Relaxed structures: R-3m CdCl2(0001) on P63/mmc YSF(0001)

2 cells of CdCl2(0001) on 2 of YSF(0001), with [1-210] along [1-210]; the film is strained by +4.9% and +4.9% in the plane and −5.1% along its normal. The learned potential PET-MAD placed the film on the substrate, for up to three pairs of terminations. DFT then relaxed up to 6 Å on each side of the interface, with the rest of the substrate held and the rest of the film rigid, and the same atoms of each slab alone.

The interface (8 Cd, 16 Cl, 12 F, 12 S and 12 Y atoms), relaxed in r2SCAN+rVV10:
60
Lattice="2.0133 3.4872 0 -6.04 3.4872 0 0 0 60.48" pbc="T T F"
F -4.237 2.468 7.09
F -0.243 0.143 7.161
Y -4.265 4.778 7.464
S 0.027 4.632 10.033
S -4.038 4.656 9.974
Y -1.958 3.451 11.407
Y 1.96 3.517 11.49
S -4.027 2.325 12.892
S 0 2.325 12.892
F 0 0 15.627
F -2.013 1.162 15.627
Y -4.027 2.325 15.627
Y 0 2.325 15.627
F -2.013 3.487 15.627
F -4.027 4.65 15.627
S -4.027 2.325 18.362
S 0 2.325 18.362
Y 0 0 19.804
Y -2.013 3.487 19.804
S -2.013 1.162 21.246
S -4.027 4.65 21.246
F 0 0 23.981
Y -2.013 1.162 23.981
F -4.027 2.325 23.981
F 0 2.325 23.981
F -2.013 3.487 23.981
Y -4.027 4.65 23.981
S -3.967 4.61 26.698
S -0.063 4.681 26.736
Y 1.994 3.493 28.058
Y -2 3.474 28.253
S 0.06 2.285 29.567
S -2.1 5.857 29.689
Y -4.235 4.763 31.548
F -3.822 6.85 31.982
F -2.702 3.88 32.591
Cl -0.255 4.796 34.114
Cl -4.785 5.081 34.264
Cd -2.489 3.76 34.987
Cd 1.459 3.802 35.877
Cl -2.409 6.038 36.559
Cl -0.616 2.675 36.947
Cl -2.554 3.798 39.63
Cl 1.472 3.798 39.63
Cd -0.541 2.635 40.974
Cd -2.554 6.123 40.974
Cl -4.567 4.96 42.316
Cl -0.541 4.96 42.316
Cl -0.541 2.635 45.126
Cl -2.554 6.123 45.126
Cd -4.567 4.96 46.47
Cd -0.541 4.96 46.47
Cl -2.554 3.797 47.813
Cl 1.472 3.797 47.813
Cl -4.566 4.959 50.695
Cl -0.539 4.959 50.695
Cd -2.553 3.797 52.034
Cd 1.474 3.797 52.034
Cl -0.54 2.632 53.383
Cl -2.553 6.119 53.383

The strained slab of R-3m CdCl2(0001) alone (8 Cd and 16 Cl atoms), relaxed in r2SCAN+rVV10:
24
Lattice="2.0133 3.4872 0 -6.04 3.4872 0 0 0 33.6" pbc="T T F"
Cl -2.56 1.481 7.139
Cl -4.573 4.968 7.139
Cd -0.544 0.32 8.488
Cd -2.558 3.808 8.488
Cl -4.572 2.645 9.827
Cl -0.545 2.645 9.827
Cl -0.544 0.318 12.708
Cl -2.557 3.805 12.708
Cd -4.571 2.643 14.052
Cd -0.544 2.643 14.052
Cl -2.557 1.48 15.395
Cl -4.571 4.967 15.395
Cl -4.571 2.643 18.205
Cl -0.544 2.643 18.205
Cd -2.557 1.481 19.548
Cd -4.571 4.968 19.548
Cl -0.544 0.318 20.891
Cl -2.557 3.805 20.891
Cl -2.555 1.479 23.773
Cl -4.569 4.966 23.773
Cd -0.542 0.317 25.112
Cd -2.556 3.804 25.112
Cl -4.569 2.639 26.461
Cl -0.543 2.639 26.461
